Relaxed point defects in ZrHfN2 (I41/amd)

Each is one defect in a periodic cell, named by the atoms that it adds and removes. Nearby atoms may have rearranged, and its site needn't be the most stable one. Unless it was free, the lattice is the bulk crystal's, which may come from another functional.

One interstitial H atom (HHf10N20Zr10), relaxed in r2SCAN with the lattice free:
41
Lattice="-2.2825 -6.8446 4.5701 9.129 4.5616 -9.143 4.5631 -9.1252 9.1404" pbc="T T T"
Zr 9.138 2.242 -6.871
N 6.927 0.044 -4.694
Hf 9.135 -0.02 -4.577
N 4.573 2.236 -4.543
H 5.712 -1.17 -3.437
Hf 4.585 -2.29 -2.31
Hf 9.138 -2.309 -2.283
N 6.927 -2.379 -2.181
N 11.415 -2.304 -2.238
N 4.487 0.064 -2.246
N 11.33 -4.676 -0.058
N 4.562 -2.302 -0.064
Zr 4.568 -4.573 -0.019
N 6.838 -4.584 0.024
Zr 9.112 -4.598 -0.006
Zr 13.674 -4.571 0.002
Hf 2.275 -2.306 -0.011
Hf 6.855 -2.308 0.007
N 6.826 -6.877 2.24
N 11.415 -6.858 2.234
Zr 4.543 -6.889 2.265
Zr 9.126 -6.864 2.277
N -0.002 -4.594 2.313
Hf 2.274 -4.579 2.275
N 4.559 -4.606 2.302
Hf 6.849 -4.599 2.279
N 6.864 -9.157 4.535
N 2.285 -4.593 4.526
Hf 9.15 -9.177 4.575
N -0.012 -6.865 4.603
Zr 2.277 -6.873 4.578
N 4.566 -6.878 4.576
Zr 6.853 -6.866 4.56
Zr 2.283 -9.157 6.832
N 4.554 -9.154 6.831
N 0.007 -9.146 6.815
N 6.867 -11.426 6.879
Zr 6.83 -9.145 6.855
Hf 2.276 -11.441 9.121
N 4.557 -11.409 9.098
Hf 2.28 -13.704 11.401
